Relaxed surfaces of ZnInV6 (P4/mmm)

Miller indices refer to the conventional cell with roughly a = 4.4 Å, c = 6.2 Å. A slab's termination, or an adsorbate's site, needn't be the most stable one. Unless it was free, the lattice is the bulk crystal's, which may come from another functional.

A (001) slab (2 In, 12 V and 2 Zn atoms, net moment 1.1 μB), relaxed in r2SCAN with the first 8 atoms held:
16
Lattice="4.3663 0 0 0 4.3663 0 0 0 25.3612" pbc="T T F"
Zn 0 0 10.393
V 2.183 2.183 10.393
V 2.183 0 11.856
V 0 2.183 11.856
V 0 0 13.506
In 2.183 2.183 13.506
V 2.183 0 15.155
V 0 2.183 15.155
In 2.183 2.183 7.132
V 0 0 7.482
V 2.183 0 8.887
V 0 2.183 8.878
Zn 0 0 16.574
V 2.183 2.183 16.621
V 2.183 0 18.064
V 0 2.183 18.067

A (100) slab (3 In, 18 V and 3 Zn atoms, net moment 2.9 μB), relaxed in r2SCAN with the first 8 atoms held:
24
Lattice="4.3663 0 0 0 6.2255 0 0 0 25.4757" pbc="T T F"
Zn 0 0 11.646
V 2.183 1.463 11.646
V 0 3.113 11.646
V 2.183 4.763 11.646
V 2.183 0 13.829
V 0 1.463 13.829
In 2.183 3.113 13.829
V 0 4.763 13.829
V 2.183 1.498 7.214
V 2.183 4.647 7.25
Zn 0 6.215 7.273
V 0 3.157 7.432
V 2.183 0.043 9.433
V 0 1.453 9.424
V 0 4.767 9.43
In 2.183 3.102 9.494
V 0 3.155 16.022
Zn 0 6.21 15.954
V 2.183 1.532 16.085
V 2.183 4.705 16.094
V 2.183 0.032 18.05
V 0 1.452 18.055
V 0 4.743 18.127
In 2.183 3.102 18.488

A (112) slab (5 In, 30 V and 5 Zn atoms, net moment 6.2 μB), relaxed in r2SCAN:
40
Lattice="6.1748 0 0 0 8.7685 0 0 0 23.4598" pbc="T T F"
In 3.039 2.246 7.038
V 1.613 8.65 7.343
V 4.646 0.003 7.355
V 1.516 4.534 7.391
Zn 3.162 6.576 7.409
V 6.17 2.261 7.489
V 4.725 4.423 7.47
V 6.088 6.585 7.508
V 3.056 0.044 9.53
V 1.603 2.291 9.529
V 4.563 2.294 9.511
V 3.05 4.426 9.531
V 4.656 6.546 9.504
V 1.529 6.557 9.452
In 0.005 0.062 9.583
Zn 0.029 4.396 9.59
V 0.002 2.246 11.73
Zn 3.088 2.246 11.73
V 1.565 4.366 11.674
V 4.615 4.369 11.66
In 3.071 6.63 11.73
V 6.173 6.63 11.73
V 1.565 0.126 11.786
V 4.615 0.122 11.799
Zn 0.029 0.096 13.87
V 3.05 0.065 13.929
V 1.603 2.201 13.931
V 4.563 2.197 13.949
In 0.005 4.43 13.877
V 3.056 4.448 13.93
V 1.529 6.703 14.008
V 4.656 6.715 13.956
V 4.725 0.069 15.99
V 6.17 2.231 15.971
V 6.088 6.675 15.951
V 4.646 4.488 16.105
V 1.613 4.611 16.116
Zn 3.162 6.684 16.051
V 1.516 8.726 16.069
In 3.039 2.246 16.422

A (111) slab (8 In, 48 V and 8 Zn atoms, net moment 2.5 μB), relaxed in r2SCAN:
64
Lattice="6.1748 0 0 0 13.8981 0 0 0 25.6238" pbc="T T F"
V 0.02 6.987 7.438
Zn 0.118 0.319 7.465
In 3.019 2.682 8.077
V 1.616 5.06 8.162
V 4.485 5.074 8.166
V 1.619 12.105 8.211
V 4.631 12.185 8.156
In 6.166 9.799 8.338
V 6.132 2.915 8.661
V 3.137 9.898 8.784
V 1.59 7.635 9.249
V 4.459 0.657 9.339
V 4.681 7.608 9.337
V 1.743 0.585 9.372
Zn 0.002 5.598 10.121
V 6.155 12.551 10.132
V 3.073 5.646 10.152
Zn 3.125 12.47 10.291
V 1.612 3.539 10.598
V 4.498 3.55 10.602
V 1.455 10.501 10.764
V 4.704 10.48 10.751
In 6.158 1.447 11.339
V 3.062 1.345 11.428
V 6.163 8.347 11.432
In 3.077 8.382 11.416
V 1.549 6.217 12.12
V 4.619 6.228 12.119
V 1.497 13.193 12.163
V 4.67 13.189 12.196
V 6.172 4.196 12.745
Zn 3.072 4.194 12.752
V 3.084 11.164 12.879
Zn 6.159 11.166 12.872
V 1.583 2.171 13.428
V 4.584 2.168 13.461
V 1.531 9.132 13.505
V 4.637 9.144 13.504
V 6.15 0.117 14.196
V 3.076 7.013 14.191
In 6.164 6.979 14.207
In 3.07 0.015 14.285
V 1.617 4.88 14.873
V 4.543 4.86 14.86
V 1.41 11.811 15.022
V 4.699 11.821 15.026
Zn 0.037 2.89 15.333
V 3.068 2.809 15.492
V 6.16 9.714 15.472
Zn 3.089 9.762 15.503
V 1.371 0.805 16.285
V 4.831 0.878 16.252
V 1.593 7.752 16.287
V 4.677 7.726 16.375
V 0.05 5.463 16.84
V 3.044 12.446 16.963
In 3.079 5.562 17.286
V 4.706 3.256 17.413
V 1.544 3.175 17.468
V 1.398 10.286 17.458
V 4.703 10.301 17.462
In 6.107 12.679 17.547
Zn 3.205 1.143 18.159
V 3.108 8.373 18.186

A (102) slab (10 In, 60 V and 10 Zn atoms), relaxed in r2SCAN with the first 24 atoms held:
80
Lattice="8.7325 0 0 0 10.7245 0 0 0 27.233" pbc="T T F"
V 2.183 0.908 12.273
V 6.549 0.908 12.273
In 2.183 3.643 12.349
In 6.549 3.643 12.349
V 2.183 9.005 12.349
V 6.549 9.005 12.349
V 2.183 6.379 12.425
V 6.549 6.379 12.425
V 0 9.855 13.54
V 4.366 9.855 13.54
V 0 1.866 13.617
V 4.366 1.866 13.617
Zn 0 7.228 13.617
Zn 4.366 7.228 13.617
V 0 4.601 13.693
V 4.366 4.601 13.693
V 2.183 8.077 14.808
V 6.549 8.077 14.808
In 2.183 0.088 14.884
In 6.549 0.088 14.884
V 2.183 5.45 14.884
V 6.549 5.45 14.884
V 2.183 2.823 14.96
V 6.549 2.823 14.96
In 2.183 10.6 7.184
V 6.549 5.336 7.441
V 6.549 0.778 7.612
V 2.183 2.784 7.826
Zn 4.999 3.181 8.015
Zn 8.1 3.181 8.015
V 0.085 0.839 8.669
V 4.281 0.839 8.669
V 0.067 5.626 8.739
V 4.3 5.626 8.739
V 0.02 8.987 8.713
V 4.346 8.987 8.713
In 2.183 7.178 9.614
In 6.549 7.229 9.585
V 6.549 9.986 9.737
V 2.183 4.407 9.792
V 6.549 4.487 9.765
V 2.183 1.694 9.899
V 6.549 1.794 9.859
V 2.183 9.876 9.9
V 0.02 2.822 10.766
V 4.346 2.822 10.766
Zn 4.385 0.071 11.117
Zn 8.714 0.071 11.117
V 4.367 8.12 11.14
V 8.731 8.12 11.14
V 4.389 5.477 11.195
V 8.71 5.477 11.195
V 0.023 8.978 16.038
V 4.344 8.978 16.038
Zn 0.019 3.66 16.116
Zn 4.347 3.66 16.116
V 0.001 6.335 16.093
V 4.365 6.335 16.093
V 4.386 0.909 16.466
V 8.712 0.909 16.466
V 6.549 2.037 17.334
V 6.549 4.579 17.333
V 2.183 1.937 17.374
V 6.549 10.048 17.441
V 2.183 4.469 17.496
V 2.183 9.969 17.468
In 2.183 7.226 17.649
In 6.549 7.278 17.619
V 4.386 5.468 18.52
V 8.713 5.468 18.52
V 4.433 8.829 18.494
V 8.666 8.829 18.494
V 4.451 2.893 18.564
V 8.648 2.893 18.564
Zn 0.632 0.55 19.218
Zn 3.734 0.55 19.218
V 6.549 0.947 19.407
V 2.183 2.953 19.621
V 2.183 9.119 19.791
In 6.549 3.855 20.049

A (113) slab (12 In, 72 V and 12 Zn atoms, net moment 9.5 μB), relaxed in r2SCAN with the first 36 atoms held:
96
Lattice="6.1748 0 0 0 22.3201 0 0 0 24.8937" pbc="T T F"
V 0 5.209 10.725
In 3.087 5.209 10.725
In 0 16.369 10.725
V 3.087 16.369 10.725
V 1.544 7.411 11.233
V 4.631 7.411 11.233
V 1.544 18.571 11.233
V 4.631 18.571 11.233
V 0 9.508 11.586
Zn 3.087 9.508 11.586
Zn 0 20.668 11.586
V 3.087 20.668 11.586
V 1.544 0.445 11.939
V 4.631 0.445 11.939
V 1.544 11.605 11.939
V 4.631 11.605 11.939
In 0 2.647 12.447
V 3.087 2.647 12.447
V 0 13.807 12.447
In 3.087 13.807 12.447
V 1.544 4.848 12.955
V 4.631 4.848 12.955
V 1.544 16.008 12.955
V 4.631 16.008 12.955
Zn 0 6.946 13.308
V 3.087 6.946 13.308
V 0 18.106 13.308
Zn 3.087 18.106 13.308
V 1.544 9.043 13.661
V 4.631 9.043 13.661
V 1.544 20.203 13.661
V 4.631 20.203 13.661
V 0 0.084 14.169
In 3.087 0.084 14.169
In 0 11.245 14.169
V 3.087 11.245 14.169
In 6.146 21.353 7.135
V 3.064 21.504 7.452
V 4.639 1.301 7.804
V 1.581 1.221 7.873
V 1.542 12.218 7.888
V 4.621 12.23 7.905
Zn 3.039 14.415 8.087
Zn 0.05 3.382 8.165
V 6.149 14.367 8.24
V 3.009 3.346 8.257
V 4.715 5.472 8.535
V 1.601 16.607 8.543
V 4.577 16.562 8.525
V 1.541 5.558 8.558
In 6.147 7.844 8.81
In 3.113 18.906 8.817
V 6.172 18.937 9.123
V 3.08 7.781 9.162
V 1.606 10.011 9.488
V 4.598 10.041 9.488
V 1.502 21.111 9.49
V 4.633 21.162 9.484
Zn 3.091 0.892 9.92
V 6.155 0.889 9.897
V 3.067 12.081 9.912
Zn 0.003 12.1 9.973
V 1.553 2.998 10.224
V 4.617 3.003 10.193
V 1.538 14.178 10.201
V 4.619 14.184 10.192
V 1.531 2.27 14.702
V 4.625 2.276 14.693
V 1.529 13.451 14.701
V 4.64 13.456 14.67
Zn 3.09 4.354 14.921
V 6.154 4.373 14.982
Zn 0.003 15.562 14.974
V 3.067 15.565 14.997
V 1.51 6.413 15.406
V 4.694 6.442 15.406
V 1.546 17.612 15.41
V 4.589 17.663 15.404
V 6.167 8.673 15.732
V 3.085 19.837 15.771
In 3.059 8.61 16.084
In 0.026 19.868 16.077
V 4.629 10.895 16.336
V 1.627 10.982 16.359
V 1.489 22.212 16.369
V 4.689 22.167 16.35
V 6.097 13.107 16.637
V 3.062 2.087 16.654
Zn 3.137 13.072 16.729
Zn 6.127 2.038 16.807
V 1.534 4.224 16.989
V 4.629 4.236 17.006
V 4.668 15.233 17.021
V 1.552 15.153 17.09
V 6.151 17.27 17.442
In 3.059 17.421 17.758

A (211) slab (12 In, 72 V and 12 Zn atoms), relaxed in r2SCAN with the first 36 atoms held:
96
Lattice="8.7685 0 0 -4.2767 14.5296 0 0 0 25.7389" pbc="T T F"
In 2.21 5.921 11.006
Zn 6.594 5.921 11.006
Zn 0.072 13.185 11.006
In 4.456 13.185 11.006
V 0.048 1.356 11.444
V 2.294 8.62 11.444
V 4.3 1.236 11.5
V -2.223 8.501 11.5
V 0 3.936 11.938
V 4.384 3.936 11.938
V -2.138 11.201 11.938
V 2.246 11.201 11.938
V -0.048 6.517 12.432
V 4.469 6.636 12.376
V 2.197 13.782 12.432
V -2.054 13.901 12.376
Zn 2.174 1.952 12.869
In 6.558 1.952 12.869
In 0.036 9.217 12.869
Zn 4.42 9.217 12.869
V 6.643 4.652 13.307
V 0.12 11.917 13.307
V 2.126 4.533 13.363
V 4.372 11.798 13.363
V 2.21 7.233 13.801
V 6.594 7.233 13.801
V 0.072 14.497 13.801
V 4.456 14.497 13.801
V 0.048 2.668 14.239
V 2.294 9.933 14.239
V 4.3 2.549 14.295
V -2.223 9.813 14.295
Zn 0 5.248 14.733
In 4.384 5.248 14.733
In -2.138 12.513 14.733
Zn 2.246 12.513 14.733
In 2.429 13.606 7.099
Zn 4.339 6.37 7.396
V 2.527 0.027 7.694
V -0.058 7.511 7.774
V 4.318 8.96 7.873
V 6.687 1.736 7.953
V 6.599 4.586 8.339
V 4.425 11.808 8.281
V 0.17 11.884 8.269
V 2.104 4.658 8.361
V 0.03 0.058 8.678
V 6.475 7.133 8.744
V 2.221 7.241 8.672
In 4.152 2.54 8.756
In -1.978 9.866 8.832
V 0.345 14.381 8.8
Zn 0.052 2.785 9.124
Zn 2.111 9.824 9.077
V -0.065 5.431 9.49
V -2.049 12.638 9.464
V 4.45 5.171 9.617
V 2.233 12.424 9.635
V 6.575 0.646 10.1
V 2.2 0.674 10.115
V 4.389 7.856 10.069
V 0.02 7.99 10.177
V 6.527 3.288 10.441
V 4.426 10.421 10.471
V 0.076 10.653 10.532
V 2.19 3.243 10.615
V 4.405 7.926 15.124
V 6.519 0.516 15.207
V 2.169 0.748 15.268
V 0.067 7.882 15.298
V 6.574 3.179 15.562
V 0.02 10.523 15.64
V 4.395 10.495 15.624
V 2.205 3.312 15.67
V 2.144 5.998 16.122
V 0.084 13.274 16.104
V 6.66 5.738 16.249
V 4.366 13.06 16.275
Zn -2.227 8.384 16.615
Zn 4.483 1.345 16.662
In -0.196 1.303 16.907
V 1.973 11.317 16.938
V 0.119 4.035 16.994
In 2.442 8.629 16.983
V 4.373 3.927 17.067
V -2.205 11.111 17.062
V 4.49 6.51 17.378
V -0.005 6.583 17.4
V 2.147 13.815 17.47
V -2.107 13.89 17.458
V -0.093 9.432 17.786
V 2.276 2.209 17.866
V 6.652 3.658 17.964
V 4.066 11.141 18.045
Zn 2.255 4.798 18.343
In -0.11 12.091 18.64

A (103) slab (12 In, 72 V and 12 Zn atoms), relaxed in r2SCAN with the first 36 atoms held:
96
Lattice="8.7325 0 0 0 14.503 0 0 0 25.8056" pbc="T T F"
Zn 0 6.616 11.029
Zn 4.366 6.616 11.029
In 2.183 13.867 11.029
In 6.549 13.867 11.029
V 0 9.216 11.413
V 4.366 9.216 11.413
V 2.183 2.044 11.582
V 6.549 2.044 11.582
V 2.183 4.644 11.966
V 6.549 4.644 11.966
V 0 11.896 11.966
V 4.366 11.896 11.966
V 2.183 7.244 12.35
V 6.549 7.244 12.35
V 0 0.073 12.519
V 4.366 0.073 12.519
Zn 0 2.672 12.903
Zn 4.366 2.672 12.903
In 2.183 9.924 12.903
In 6.549 9.924 12.903
V 0 5.272 13.287
V 4.366 5.272 13.287
V 2.183 12.604 13.456
V 6.549 12.604 13.456
V 2.183 0.701 13.84
V 6.549 0.701 13.84
V 0 7.952 13.84
V 4.366 7.952 13.84
V 2.183 3.3 14.224
V 6.549 3.3 14.224
V 0 10.632 14.393
V 4.366 10.632 14.393
In 2.183 5.98 14.777
In 6.549 5.98 14.777
Zn 0 13.232 14.777
Zn 4.366 13.232 14.777
In 2.161 7.028 7.194
Zn 8.721 14.182 7.271
V 4.387 1.105 7.775
V 8.723 2.267 7.828
V 6.523 9.606 7.993
V 2.192 9.703 7.953
V 6.614 12.446 8.321
V 2.111 12.457 8.314
V 0.027 5.238 8.442
V 4.336 5.403 8.453
V 2.062 0.559 8.638
V 6.668 0.578 8.652
V 8.702 7.912 8.733
V 4.336 7.99 8.76
In 2.35 3.265 8.894
In 6.394 3.334 8.886
Zn 8.715 10.581 9.072
Zn 4.371 10.711 9.078
V 4.371 13.356 9.357
V 6.569 6.075 9.608
V 8.727 13.127 9.57
V 2.179 5.936 9.726
V 8.725 1.346 10.131
V 2.15 8.552 10.098
V 4.37 1.385 10.214
V 6.566 8.599 10.155
V 2.171 11.172 10.461
V 6.551 11.178 10.467
V 0.015 3.941 10.569
V 4.353 4.02 10.682
V 8.719 1.325 15.123
V 4.381 1.404 15.236
V 2.184 8.669 15.339
V 6.537 8.675 15.344
V 0.004 3.96 15.591
V 4.359 3.999 15.674
V 2.2 11.249 15.651
V 6.517 11.295 15.708
V 6.546 13.912 16.08
V 4.36 6.72 16.236
V 2.203 13.773 16.197
V 0.005 6.493 16.448
Zn 0.005 9.137 16.727
Zn 4.349 9.267 16.734
In 2.028 2.011 16.92
In 6.716 2.08 16.911
V 8.702 11.858 17.046
V 4.336 11.936 17.073
V 2.302 4.767 17.154
V 6.429 4.786 17.168
V 4.394 0.107 17.364
V 8.702 14.444 17.353
V 2.248 7.402 17.484
V 6.478 7.391 17.491
V 2.156 10.242 17.813
V 6.558 10.145 17.853
V 4.356 3.079 17.978
V 0.021 4.24 18.031
Zn 4.355 5.666 18.535
In 6.527 12.821 18.611

A (001) slab (8 In, 48 V and 8 Zn atoms, net moment 6.5 μB), relaxed in r2SCAN:
64
Lattice="6.1748 0 0 0 12.3497 0 0 0 27.011" pbc="T T F"
In 6.159 3.112 7.196
In 3.103 12.325 7.196
V 6.101 0.026 7.525
V 3.162 3.062 7.525
V 1.544 1.544 8.892
V 4.631 1.544 8.945
V 1.596 4.743 8.876
V 4.613 4.761 8.88
V 1.544 7.719 8.918
V 4.631 7.719 8.939
V 1.491 10.694 8.876
V 4.649 10.676 8.88
Zn 3.087 3.131 10.36
V 0.005 3.157 10.395
V 3.073 6.241 10.446
V 0.014 9.196 10.446
Zn 0.001 12.306 10.36
V 3.083 12.28 10.395
Zn 0.016 6.194 10.457
Zn 3.071 9.244 10.457
V 1.544 1.544 11.792
V 4.631 1.544 11.819
V 1.557 4.646 11.87
V 4.62 4.639 11.859
V 1.544 7.719 11.912
V 4.631 7.719 11.891
V 1.53 10.791 11.87
V 4.642 10.798 11.859
In 3.08 0.006 13.468
V 6.174 0.003 13.481
In 0.008 3.082 13.468
V 3.088 3.084 13.481
V 0.001 6.178 13.53
In 3.095 6.181 13.543
V 3.087 9.259 13.53
In 6.167 9.256 13.543
V 1.544 1.544 15.12
V 4.631 1.544 15.099
V 4.644 4.617 15.141
V 4.618 10.821 15.141
V 1.533 4.623 15.152
V 1.544 7.719 15.192
V 4.631 7.719 15.219
V 1.555 10.814 15.152
Zn 6.159 0.019 16.554
V 3.102 0.066 16.565
V 6.161 3.021 16.565
Zn 3.103 3.069 16.554
V 3.092 6.105 16.616
V 6.17 9.332 16.616
Zn 6.174 6.131 16.651
Zn 3.088 9.306 16.651
V 1.544 1.544 18.072
V 4.631 1.544 18.093
V 1.526 4.502 18.131
V 4.684 4.519 18.135
V 1.544 7.719 18.066
V 4.631 7.719 18.119
V 1.562 10.936 18.131
V 4.579 10.918 18.135
V 0.074 6.2 19.486
V 3.013 9.237 19.486
In 3.072 6.15 19.815
In 0.015 9.287 19.815
